Relaxed structures: Pm-3m PdCu3(110) on Pnma Na2S5(011)

6 cells of PdCu3(110) on 1 of Na2S5(011), with [001] along [100]; the film is strained by +3.3% and −0.4% in the plane and −1.0% along its normal. The learned potential PET-MAD placed the film on the substrate, for up to three pairs of terminations. DFT then relaxed up to 6 Å on each side of the interface, with the rest of the substrate held and the rest of the film rigid, and the same atoms of each slab alone.

The interface (90 Cu, 32 Na, 30 Pd and 80 S atoms), relaxed in r2SCAN+rVV10:
232
Lattice="7.5733 0 0 0 15.488 0 0 0 48" pbc="T T F"
S 6.461 11.017 7.109
S 5.112 3.135 7.268
S 4.283 5.028 7.406
S 7.165 12.923 7.358
Na 7.294 7.17 7.944
S 4.23 1.876 8.629
S 7.281 9.832 8.629
S 6.076 13.819 8.835
S 5.203 5.985 9.005
S 1.566 6.329 9.75
Na 4.173 12.025 9.786
S 2.261 14.192 9.799
Na 7.101 4.087 9.969
Na 7.517 0.325 10.139
Na 3.789 8.106 10.222
Na 0.378 12.16 10.249
Na 3.392 4.192 10.282
S 6.038 9.826 10.275
S 5.28 2.033 10.407
S 2.232 10.205 11.246
S 1.503 2.403 11.331
S 0.343 6.545 11.411
S 3.449 14.324 11.454
S 4.847 5.177 12.627
S 3.454 11.145 12.623
S 6.503 12.934 12.632
S 0.32 3.408 12.689
Na 7.56 9.172 12.725
Na 3.783 1.382 12.763
S 1.098 5.319 12.904
S 4.098 7.104 12.88
S 2.7 13.05 12.932
S 7.259 14.853 12.873
S 4.098 3.968 14.132
S 7.262 11.713 14.132
S 6.034 0.353 14.199
S 5.326 8.097 14.199
S 2.247 0.712 15.1
S 1.539 8.456 15.1
Na 7.179 6.203 15.199
Na 4.182 13.947 15.199
Na 0 2.426 15.438
Na 3.787 10.17 15.438
Na 3.392 6.394 15.678
Na 0.395 14.138 15.678
S 5.326 4.141 15.777
S 6.034 11.885 15.777
S 3.475 0.885 16.745
S 1.539 4.5 16.678
S 0.311 8.629 16.745
S 2.247 12.245 16.678
S 0.311 5.508 17.99
S 4.867 7.31 17.974
S 3.475 13.252 17.99
S 6.493 15.054 17.974
Na 3.787 3.49 18.104
Na 0 11.234 18.104
S 7.262 1.472 18.218
S 1.08 7.414 18.234
S 4.098 9.216 18.218
S 2.707 15.158 18.234
S 6.034 2.48 19.53
S 4.098 6.095 19.463
S 5.326 10.224 19.53
S 7.262 13.839 19.463
S 2.247 2.839 20.431
S 1.539 10.583 20.431
Na 4.182 0.586 20.53
Na 7.179 8.33 20.53
Na 0 4.553 20.77
Na 3.787 12.297 20.77
Na 0.395 0.777 21.009
Na 3.392 8.521 21.009
S 5.326 6.268 21.108
S 6.034 14.012 21.108
S 1.539 6.627 22.009
S 2.247 14.371 22.009
S 3.475 3.012 22.076
S 0.311 10.756 22.076
S 6.323 1.55 23.135
S 4.986 9.517 23.093
Na 3.693 5.524 23.311
S 3.508 15.308 23.338
S 7.006 3.464 23.505
S 0.439 7.615 23.466
Na 0.007 13.668 23.511
S 2.82 1.758 23.59
S 1.144 9.561 23.592
S 4.324 11.394 23.66
S 4.372 8.17 24.522
S 5.635 4.352 24.772
S 6.527 0.446 24.88
S 5.74 12.137 24.987
Na 0.874 2.232 25.478
S 2.183 4.917 25.845
Na 4.554 2.137 26.144
S 5.65 8.23 26.151
Na 3.902 10.461 26.362
S 2.405 0.183 26.494
Na 7.183 5.858 26.452
Na 7.436 10.414 26.465
Na 4.71 14.195 26.543
Na 3.378 6.975 26.969
S 2.376 3.741 27.573
S 2.336 12.375 27.623
S 0.329 12.964 27.682
S 0.265 3.304 27.858
S 1.865 0.5 28.456
S 5.367 0.665 28.651
S 1.461 8.195 28.672
S 5.275 10.776 28.792
S 5.257 6.061 28.857
Pd 7.347 14.72 29.439
Cu 7.194 1.856 29.495
Pd 3.349 9.529 29.515
Pd 7.198 9.552 29.541
Cu 3.433 1.798 29.6
Pd 3.457 4.375 29.556
Cu 7.231 7 29.557
Cu 3.345 12.129 29.588
Cu 7.106 12.149 29.6
Pd 3.425 14.663 29.624
Pd 7.068 4.444 29.704
Cu 3.313 6.977 29.718
Cu 5.362 0.472 30.916
Cu 1.519 3.11 30.858
Cu 5.269 8.258 30.942
Cu 1.5 10.832 30.932
Cu 1.507 13.405 30.892
Cu 5.331 13.441 30.913
Cu 1.514 0.469 30.994
Cu 5.261 3.075 30.97
Cu 1.508 5.613 30.969
Cu 1.492 8.269 30.982
Cu 5.28 10.798 31.005
Cu 5.247 5.635 31.07
Pd 7.21 1.799 32.14
Cu 7.201 14.694 32.124
Pd 3.392 1.79 32.17
Cu 3.378 4.356 32.16
Cu 7.191 4.361 32.215
Pd 7.184 6.939 32.17
Pd 3.373 6.959 32.239
Cu 3.386 9.544 32.154
Cu 7.185 9.534 32.162
Pd 3.4 12.143 32.156
Pd 7.201 12.118 32.167
Cu 3.42 14.699 32.179
Cu 5.303 0.5 33.429
Cu 1.504 3.074 33.44
Cu 5.298 8.254 33.442
Cu 1.504 13.416 33.442
Cu 5.303 13.403 33.444
Cu 1.506 0.507 33.474
Cu 5.298 3.063 33.46
Cu 1.498 5.659 33.468
Cu 5.289 5.667 33.499
Cu 1.487 8.259 33.46
Cu 1.516 10.836 33.451
Cu 5.288 10.837 33.467
Cu 3.399 1.792 34.716
Cu 7.186 1.792 34.716
Pd 3.399 4.373 34.716
Pd 7.186 4.373 34.716
Cu 3.399 6.954 34.716
Cu 7.186 6.954 34.716
Pd 3.399 9.536 34.716
Pd 7.186 9.536 34.716
Cu 3.399 12.117 34.716
Cu 7.186 12.117 34.716
Pd 3.399 14.698 34.716
Pd 7.186 14.698 34.716
Cu 1.506 0.501 35.999
Cu 5.293 0.501 35.999
Cu 1.506 3.082 35.999
Cu 5.293 3.082 35.999
Cu 1.506 5.664 35.999
Cu 5.293 5.664 35.999
Cu 1.506 8.245 35.999
Cu 5.293 8.245 35.999
Cu 1.506 10.826 35.999
Cu 5.293 10.826 35.999
Cu 1.506 13.408 35.999
Cu 5.293 13.408 35.999
Pd 3.4 1.791 37.256
Pd 7.187 1.791 37.256
Cu 3.4 4.373 37.267
Cu 7.187 4.373 37.267
Pd 3.4 6.954 37.256
Pd 7.187 6.954 37.256
Cu 3.4 9.535 37.267
Cu 7.187 9.535 37.267
Pd 3.4 12.116 37.256
Pd 7.187 12.116 37.256
Cu 3.4 14.698 37.267
Cu 7.187 14.698 37.267
Cu 1.506 0.497 38.495
Cu 5.293 0.497 38.495
Cu 1.505 3.084 38.496
Cu 5.292 3.084 38.496
Cu 1.506 5.66 38.495
Cu 5.293 5.66 38.495
Cu 1.505 8.247 38.496
Cu 5.292 8.247 38.496
Cu 1.506 10.822 38.495
Cu 5.293 10.822 38.495
Cu 1.505 13.409 38.496
Cu 5.292 13.409 38.496
Cu 3.398 1.792 39.852
Cu 7.185 1.792 39.852
Pd 3.399 4.373 39.851
Pd 7.185 4.373 39.851
Cu 3.398 6.955 39.852
Cu 7.185 6.955 39.852
Pd 3.399 9.535 39.851
Pd 7.185 9.535 39.851
Cu 3.398 12.117 39.852
Cu 7.185 12.117 39.852
Pd 3.399 14.698 39.851
Pd 7.185 14.698 39.851
Cu 1.504 0.546 40.911
Cu 5.291 0.546 40.911
Cu 1.504 3.036 40.911
Cu 5.291 3.036 40.911
Cu 1.504 5.709 40.911
Cu 5.291 5.709 40.911
Cu 1.504 8.198 40.911
Cu 5.291 8.198 40.911
Cu 1.504 10.872 40.911
Cu 5.291 10.872 40.911
Cu 1.504 13.361 40.911
Cu 5.291 13.361 40.911

The slab of Pnma Na2S5(011) alone (32 Na and 80 S atoms), relaxed in r2SCAN+rVV10:
112
Lattice="7.5733 0 0 0 15.488 0 0 0 35.84" pbc="T T F"
S 6.461 11.017 6.931
S 5.112 3.135 7.09
S 4.283 5.028 7.228
S 7.165 12.923 7.18
Na 7.294 7.17 7.766
S 4.23 1.876 8.451
S 7.281 9.832 8.45
S 6.076 13.819 8.657
S 5.203 5.985 8.827
S 1.566 6.329 9.571
Na 4.173 12.025 9.608
S 2.261 14.192 9.621
Na 7.101 4.087 9.79
Na 7.517 0.325 9.961
Na 3.789 8.106 10.044
Na 3.392 4.192 10.104
S 6.038 9.826 10.097
Na 0.378 12.16 10.071
S 5.28 2.033 10.228
S 2.232 10.205 11.068
S 1.503 2.403 11.152
S 0.343 6.545 11.233
S 3.449 14.324 11.276
S 4.847 5.177 12.449
S 3.454 11.145 12.445
S 0.32 3.408 12.511
Na 7.56 9.172 12.547
S 6.503 12.934 12.454
Na 3.783 1.382 12.585
S 1.098 5.319 12.726
S 4.098 7.104 12.702
S 7.259 14.853 12.695
S 2.7 13.05 12.754
S 6.034 0.353 14.021
S 4.098 3.968 13.954
S 5.326 8.097 14.021
S 7.262 11.713 13.954
S 2.247 0.712 14.922
S 1.539 8.456 14.922
Na 7.179 6.203 15.021
Na 4.182 13.947 15.021
Na 0 2.426 15.26
Na 3.787 10.17 15.26
Na 3.392 6.394 15.5
Na 0.395 14.138 15.5
S 5.326 4.141 15.599
S 6.034 11.885 15.599
S 1.539 4.5 16.5
S 2.247 12.245 16.5
S 3.475 0.885 16.567
S 0.311 8.629 16.567
S 0.311 5.508 17.812
S 4.867 7.31 17.796
S 3.475 13.252 17.812
S 6.493 15.054 17.796
Na 3.787 3.49 17.926
Na 0 11.234 17.926
S 7.262 1.472 18.039
S 4.098 9.216 18.039
S 1.08 7.414 18.056
S 2.707 15.158 18.056
S 4.098 6.095 19.285
S 7.262 13.839 19.285
S 6.034 2.48 19.352
S 5.326 10.224 19.352
S 2.247 2.839 20.253
S 1.539 10.583 20.253
Na 4.182 0.586 20.352
Na 7.179 8.33 20.352
Na 0 4.553 20.591
Na 3.787 12.297 20.591
Na 0.395 0.777 20.831
Na 3.392 8.521 20.831
S 5.326 6.268 20.93
S 6.034 14.012 20.93
S 1.539 6.627 21.831
S 2.247 14.371 21.831
S 3.475 3.012 21.898
S 0.311 10.756 21.898
S 6.498 1.684 23.101
S 0.293 7.633 23.133
S 4.875 9.414 23.132
S 3.486 15.381 23.141
Na 3.78 5.551 23.313
Na 7.566 13.366 23.272
S 2.707 1.796 23.396
S 7.262 3.583 23.42
S 1.059 9.546 23.403
S 4.09 11.316 23.374
S 7.271 0.437 24.578
S 4.11 8.203 24.632
S 5.302 12.338 24.698
S 6.015 4.514 24.792
S 1.508 12.692 25.61
S 2.235 4.883 25.705
Na 4.175 2.551 25.771
Na 0.002 6.624 25.821
Na 7.19 10.541 25.751
Na 3.736 14.422 25.891
Na 3.345 10.668 26.13
S 6.056 0.521 26.226
Na 0.372 2.712 26.31
S 5.368 8.415 26.273
S 1.457 8.742 27.019
S 2.3 0.927 27.187
S 3.501 4.916 27.348
S 0.466 12.875 27.4
Na 3.557 7.539 28.135
S 0.509 9.718 28.6
S 3.401 1.859 28.655
S 1.355 11.598 28.747
S 2.667 3.745 28.879

The strained slab of Pm-3m PdCu3(110) alone (90 Cu and 30 Pd atoms), relaxed in r2SCAN+rVV10:
120
Lattice="7.5733 0 0 0 15.488 0 0 0 25.6" pbc="T T F"
Cu 3.393 1.787 7.243
Cu 7.18 1.787 7.243
Pd 3.394 4.368 7.189
Pd 7.181 4.368 7.189
Cu 3.393 6.949 7.243
Cu 7.18 6.949 7.243
Pd 3.394 9.531 7.189
Pd 7.181 9.531 7.189
Cu 3.393 12.112 7.243
Cu 7.18 12.112 7.243
Pd 3.394 14.694 7.189
Pd 7.181 14.694 7.189
Cu 1.5 0.496 8.395
Cu 5.287 0.496 8.395
Cu 1.5 3.08 8.395
Cu 5.287 3.08 8.395
Cu 1.5 5.659 8.395
Cu 5.287 5.659 8.395
Cu 1.5 8.243 8.395
Cu 5.287 8.243 8.395
Cu 1.5 10.821 8.395
Cu 5.287 10.821 8.395
Cu 1.5 13.405 8.395
Cu 5.287 13.405 8.395
Pd 3.394 1.789 9.707
Pd 7.181 1.789 9.707
Cu 3.394 4.371 9.68
Cu 7.181 4.371 9.68
Pd 3.394 6.952 9.707
Pd 7.181 6.952 9.707
Cu 3.394 9.533 9.68
Cu 7.181 9.533 9.68
Pd 3.394 12.115 9.707
Pd 7.181 12.115 9.707
Cu 3.394 14.696 9.68
Cu 7.181 14.696 9.68
Cu 1.501 0.498 10.961
Cu 5.287 0.498 10.961
Cu 1.501 3.08 10.961
Cu 5.287 3.08 10.961
Cu 1.501 5.661 10.961
Cu 5.287 5.661 10.961
Cu 1.501 8.243 10.961
Cu 5.287 8.243 10.961
Cu 1.501 10.823 10.961
Cu 5.287 10.823 10.961
Cu 1.501 13.406 10.961
Cu 5.287 13.406 10.961
Cu 3.394 1.789 12.22
Cu 7.181 1.789 12.22
Pd 3.394 4.37 12.22
Pd 7.181 4.37 12.22
Cu 3.394 6.952 12.22
Cu 7.181 6.952 12.22
Pd 3.394 9.533 12.22
Pd 7.181 9.533 12.22
Cu 3.394 12.114 12.22
Cu 7.181 12.114 12.22
Pd 3.394 14.696 12.22
Pd 7.181 14.696 12.22
Cu 1.501 0.498 13.503
Cu 5.288 0.498 13.503
Cu 1.501 3.08 13.503
Cu 5.288 3.08 13.503
Cu 1.501 5.661 13.503
Cu 5.288 5.661 13.503
Cu 1.501 8.242 13.503
Cu 5.288 8.242 13.503
Cu 1.501 10.824 13.503
Cu 5.288 10.824 13.503
Cu 1.501 13.405 13.503
Cu 5.288 13.405 13.503
Pd 3.395 1.788 14.76
Pd 7.181 1.788 14.76
Cu 3.395 4.37 14.772
Cu 7.182 4.37 14.772
Pd 3.395 6.951 14.76
Pd 7.181 6.951 14.76
Cu 3.395 9.533 14.772
Cu 7.182 9.533 14.772
Pd 3.395 12.114 14.76
Pd 7.181 12.114 14.76
Cu 3.395 14.696 14.772
Cu 7.182 14.696 14.772
Cu 1.501 0.494 16
Cu 5.288 0.494 16
Cu 1.5 3.081 16
Cu 5.287 3.081 16
Cu 1.501 5.657 16
Cu 5.288 5.657 16
Cu 1.5 8.244 16
Cu 5.287 8.244 16
Cu 1.501 10.82 16
Cu 5.288 10.82 16
Cu 1.5 13.407 16
Cu 5.287 13.407 16
Cu 3.393 1.79 17.357
Cu 7.18 1.79 17.357
Pd 3.393 4.37 17.356
Pd 7.18 4.37 17.356
Cu 3.393 6.952 17.357
Cu 7.18 6.952 17.357
Pd 3.393 9.533 17.356
Pd 7.18 9.533 17.356
Cu 3.393 12.115 17.357
Cu 7.18 12.115 17.357
Pd 3.393 14.695 17.356
Pd 7.18 14.695 17.356
Cu 1.499 0.544 18.416
Cu 5.286 0.544 18.416
Cu 1.499 3.033 18.416
Cu 5.286 3.033 18.416
Cu 1.499 5.706 18.416
Cu 5.286 5.706 18.416
Cu 1.499 8.196 18.416
Cu 5.286 8.196 18.416
Cu 1.499 10.869 18.416
Cu 5.286 10.869 18.416
Cu 1.499 13.358 18.416
Cu 5.286 13.358 18.416

The interface (90 Cu, 32 Na, 30 Pd and 80 S atoms), relaxed in r2SCAN+rVV10:
232
Lattice="7.5733 0 0 0 15.488 0 0 0 48" pbc="T T F"
S 6.461 11.017 6.884
S 5.112 3.135 7.042
S 7.165 12.923 7.132
S 4.283 5.028 7.18
Na 7.294 7.17 7.719
S 4.23 1.876 8.404
S 7.281 9.832 8.403
S 6.076 13.819 8.61
S 5.203 5.985 8.779
S 1.566 6.329 9.524
Na 4.173 12.025 9.561
S 2.261 14.192 9.573
Na 7.101 4.087 9.743
Na 7.517 0.325 9.914
Na 3.789 8.106 9.996
S 6.038 9.826 10.05
Na 0.378 12.16 10.024
Na 3.392 4.192 10.057
S 5.28 2.033 10.181
S 2.232 10.205 11.021
S 1.503 2.403 11.105
S 0.343 6.545 11.185
S 3.449 14.324 11.229
S 4.847 5.177 12.402
S 3.454 11.145 12.398
S 6.503 12.934 12.407
Na 3.783 1.382 12.537
S 0.32 3.408 12.463
Na 7.56 9.172 12.5
S 7.259 14.853 12.648
S 1.098 5.319 12.679
S 4.098 7.104 12.654
S 2.7 13.05 12.707
S 4.098 3.968 13.906
S 7.262 11.713 13.906
S 6.034 0.353 13.974
S 5.326 8.097 13.974
S 2.247 0.712 14.874
S 1.539 8.456 14.874
Na 7.179 6.203 14.974
Na 4.182 13.947 14.974
Na 0 2.426 15.213
Na 3.787 10.17 15.213
Na 3.392 6.394 15.453
Na 0.395 14.138 15.453
S 5.326 4.141 15.552
S 6.034 11.885 15.552
S 3.475 0.885 16.52
S 1.539 4.5 16.453
S 0.311 8.629 16.52
S 2.247 12.245 16.453
S 4.867 7.31 17.749
S 6.493 15.054 17.749
S 0.311 5.508 17.765
S 3.475 13.252 17.765
Na 3.787 3.49 17.879
Na 0 11.234 17.879
S 7.262 1.472 17.992
S 1.08 7.414 18.008
S 4.098 9.216 17.992
S 2.707 15.158 18.008
S 4.098 6.095 19.237
S 7.262 13.839 19.237
S 6.034 2.48 19.305
S 5.326 10.224 19.305
S 2.247 2.839 20.205
S 1.539 10.583 20.205
Na 4.182 0.586 20.305
Na 7.179 8.33 20.305
Na 0 4.553 20.544
Na 3.787 12.297 20.544
Na 0.395 0.777 20.784
Na 3.392 8.521 20.784
S 5.326 6.268 20.883
S 6.034 14.012 20.883
S 1.539 6.627 21.784
S 2.247 14.371 21.784
S 3.475 3.012 21.851
S 0.311 10.756 21.851
S 0.324 7.637 23.105
S 4.924 9.491 23.081
S 3.448 15.366 23.128
S 6.423 1.582 23.157
Na 3.773 5.625 23.168
Na 0.041 13.414 23.184
S 2.679 1.786 23.344
S 7.062 3.532 23.314
S 1.073 9.554 23.368
S 4.174 11.392 23.38
S 4.262 8.284 24.637
S 7.244 0.501 24.744
S 5.846 4.488 24.689
S 5.432 12.428 24.655
S 1.952 4.591 25.029
S 1.733 12.455 25.227
Na 4.02 2.674 25.704
Na 7.497 6.435 25.665
Na 7.294 10.748 25.932
Na 3.719 14.468 25.937
S 5.637 8.457 26.192
Na 3.778 10.901 26.311
S 5.96 0.689 26.365
Na 0.133 2.906 26.58
S 0.904 13.604 26.741
S 2.845 5.199 26.772
S 2.409 1.515 27.8
Na 3.625 7.535 27.812
S 1.135 5.398 28.067
S 2.364 13.307 28.272
S 4.2 2.524 28.587
S 7.19 10.506 28.795
S 3.446 10.016 28.876
Cu 1.495 11.748 29.649
Cu 1.374 1.505 29.735
Cu 1.467 9.211 29.724
Cu 5.438 9.179 29.718
Cu 5.486 1.29 29.82
Cu 1.478 4.091 29.823
Cu 5.329 4.184 29.822
Cu 1.531 6.63 29.841
Cu 5.396 11.762 29.762
Cu 5.394 14.353 29.831
Cu 5.382 6.598 29.936
Cu 1.53 14.55 29.863
Pd 3.429 2.783 30.907
Pd 3.451 7.954 30.944
Cu 3.491 0.198 30.992
Cu 7.242 0.188 31.003
Pd 7.192 2.795 31.026
Cu 7.191 5.35 31.006
Cu 3.443 5.386 30.987
Pd 7.245 7.923 31.029
Cu 3.443 10.555 31.049
Pd 3.471 13.122 30.958
Pd 7.25 13.114 31.003
Cu 7.262 10.519 31.066
Cu 1.556 1.487 32.234
Cu 5.321 1.504 32.297
Cu 1.561 4.068 32.281
Cu 5.316 4.084 32.304
Cu 1.569 6.661 32.291
Cu 5.323 6.686 32.339
Cu 1.567 9.222 32.29
Cu 5.34 9.241 32.284
Cu 1.565 11.841 32.264
Cu 5.339 11.844 32.284
Cu 1.565 14.4 32.303
Cu 5.341 14.403 32.282
Pd 3.44 0.216 33.548
Cu 3.423 2.792 33.496
Cu 3.444 7.957 33.532
Pd 3.445 10.545 33.548
Cu 3.441 13.121 33.532
Cu 7.242 13.123 33.547
Pd 7.233 0.218 33.555
Cu 7.236 2.794 33.556
Pd 3.438 5.366 33.558
Pd 7.239 5.37 33.555
Cu 7.235 7.958 33.558
Pd 7.238 10.545 33.55
Cu 1.552 1.506 34.811
Cu 5.338 1.506 34.811
Cu 1.552 4.087 34.811
Cu 5.338 4.087 34.811
Cu 1.552 6.668 34.811
Cu 5.338 6.668 34.811
Cu 1.552 9.25 34.811
Cu 5.338 9.25 34.811
Cu 1.552 11.831 34.811
Cu 5.338 11.831 34.811
Cu 1.552 14.412 34.811
Cu 5.338 14.412 34.811
Cu 3.445 0.215 36.094
Cu 7.232 0.215 36.094
Pd 3.445 2.796 36.094
Pd 7.232 2.796 36.094
Cu 3.445 5.378 36.094
Cu 7.232 5.378 36.094
Pd 3.445 7.959 36.094
Pd 7.232 7.959 36.094
Cu 3.445 10.54 36.094
Cu 7.232 10.54 36.094
Pd 3.445 13.122 36.094
Pd 7.232 13.122 36.094
Cu 1.551 1.506 37.349
Cu 5.338 1.506 37.349
Cu 1.551 4.086 37.349
Cu 5.338 4.086 37.349
Cu 1.551 6.668 37.349
Cu 5.338 6.668 37.349
Cu 1.551 9.249 37.349
Cu 5.338 9.249 37.349
Cu 1.551 11.831 37.349
Cu 5.338 11.831 37.349
Cu 1.551 14.412 37.349
Cu 5.338 14.412 37.349
Pd 3.446 0.214 38.609
Pd 7.233 0.214 38.609
Cu 3.443 2.796 38.627
Cu 7.23 2.796 38.627
Pd 3.446 5.377 38.609
Pd 7.233 5.377 38.609
Cu 3.443 7.958 38.627
Cu 7.23 7.958 38.627
Pd 3.446 10.54 38.609
Pd 7.233 10.54 38.609
Cu 3.443 13.121 38.627
Cu 7.23 13.121 38.627
Cu 1.551 1.504 39.925
Cu 5.337 1.504 39.925
Cu 1.552 4.083 39.926
Cu 5.339 4.083 39.926
Cu 1.551 6.667 39.925
Cu 5.337 6.667 39.925
Cu 1.552 9.246 39.926
Cu 5.339 9.246 39.926
Cu 1.551 11.829 39.925
Cu 5.337 11.829 39.925
Cu 1.552 14.409 39.926
Cu 5.339 14.409 39.926
Cu 3.444 0.21 41.081
Cu 7.231 0.21 41.081
Pd 3.445 2.792 41.132
Pd 7.231 2.792 41.132
Cu 3.444 5.373 41.081
Cu 7.231 5.373 41.081
Pd 3.445 7.954 41.132
Pd 7.231 7.954 41.132
Cu 3.444 10.536 41.081
Cu 7.231 10.536 41.081
Pd 3.445 13.117 41.132
Pd 7.231 13.117 41.132

The strained slab of Pm-3m PdCu3(110) alone (90 Cu and 30 Pd atoms), relaxed in r2SCAN+rVV10:
120
Lattice="7.5733 0 0 0 15.488 0 0 0 25.6" pbc="T T F"
Cu 1.55 1.462 7.17
Cu 5.336 1.462 7.17
Cu 1.55 4.137 7.17
Cu 5.336 4.137 7.17
Cu 1.55 6.625 7.17
Cu 5.336 6.625 7.17
Cu 1.55 9.299 7.17
Cu 5.336 9.299 7.17
Cu 1.55 11.788 7.17
Cu 5.336 11.788 7.17
Cu 1.55 14.462 7.17
Cu 5.336 14.462 7.17
Cu 3.443 0.218 8.229
Cu 7.23 0.218 8.229
Pd 3.443 2.8 8.244
Pd 7.23 2.8 8.244
Cu 3.443 5.381 8.229
Cu 7.23 5.381 8.229
Pd 3.443 7.962 8.244
Pd 7.23 7.962 8.244
Cu 3.443 10.544 8.229
Cu 7.23 10.544 8.229
Pd 3.443 13.125 8.244
Pd 7.23 13.125 8.244
Cu 1.55 1.518 9.586
Cu 5.336 1.518 9.586
Cu 1.55 4.082 9.585
Cu 5.336 4.082 9.585
Cu 1.55 6.681 9.586
Cu 5.336 6.681 9.586
Cu 1.55 9.245 9.585
Cu 5.336 9.245 9.585
Cu 1.55 11.843 9.586
Cu 5.336 11.843 9.586
Cu 1.55 14.407 9.585
Cu 5.336 14.407 9.585
Pd 3.443 0.219 10.829
Pd 7.23 0.219 10.829
Cu 3.443 2.8 10.825
Cu 7.229 2.8 10.825
Pd 3.443 5.381 10.829
Pd 7.23 5.381 10.829
Cu 3.443 7.963 10.825
Cu 7.229 7.963 10.825
Pd 3.443 10.544 10.829
Pd 7.23 10.544 10.829
Cu 3.443 13.125 10.825
Cu 7.229 13.125 10.825
Cu 1.55 1.509 12.096
Cu 5.337 1.509 12.096
Cu 1.55 4.091 12.096
Cu 5.337 4.091 12.096
Cu 1.55 6.672 12.096
Cu 5.337 6.672 12.096
Cu 1.55 9.253 12.096
Cu 5.337 9.253 12.096
Cu 1.55 11.835 12.096
Cu 5.337 11.835 12.096
Cu 1.55 14.416 12.096
Cu 5.337 14.416 12.096
Cu 3.443 0.219 13.378
Cu 7.23 0.219 13.378
Pd 3.443 2.8 13.378
Pd 7.23 2.8 13.378
Cu 3.443 5.381 13.378
Cu 7.23 5.381 13.378
Pd 3.443 7.963 13.378
Pd 7.23 7.963 13.378
Cu 3.443 10.544 13.378
Cu 7.23 10.544 13.378
Pd 3.443 13.125 13.378
Pd 7.23 13.125 13.378
Cu 1.55 1.51 14.633
Cu 5.336 1.51 14.633
Cu 1.549 4.09 14.633
Cu 5.336 4.09 14.633
Cu 1.55 6.672 14.633
Cu 5.336 6.672 14.633
Cu 1.549 9.253 14.633
Cu 5.336 9.253 14.633
Cu 1.55 11.835 14.633
Cu 5.336 11.835 14.633
Cu 1.549 14.415 14.633
Cu 5.336 14.415 14.633
Pd 3.444 0.218 15.894
Pd 7.231 0.218 15.894
Cu 3.442 2.8 15.912
Cu 7.228 2.8 15.912
Pd 3.444 5.381 15.894
Pd 7.231 5.381 15.894
Cu 3.442 7.962 15.912
Cu 7.228 7.962 15.912
Pd 3.444 10.543 15.894
Pd 7.231 10.543 15.894
Cu 3.442 13.125 15.912
Cu 7.228 13.125 15.912
Cu 1.549 1.508 17.209
Cu 5.336 1.508 17.209
Cu 1.55 4.087 17.21
Cu 5.337 4.087 17.21
Cu 1.549 6.671 17.209
Cu 5.336 6.671 17.209
Cu 1.55 9.25 17.21
Cu 5.337 9.25 17.21
Cu 1.549 11.833 17.209
Cu 5.336 11.833 17.209
Cu 1.55 14.413 17.21
Cu 5.337 14.413 17.21
Cu 3.443 0.214 18.365
Cu 7.229 0.214 18.365
Pd 3.443 2.796 18.416
Pd 7.23 2.796 18.416
Cu 3.443 5.377 18.365
Cu 7.229 5.377 18.365
Pd 3.443 7.958 18.416
Pd 7.23 7.958 18.416
Cu 3.443 10.539 18.365
Cu 7.229 10.539 18.365
Pd 3.443 13.121 18.416
Pd 7.23 13.121 18.416
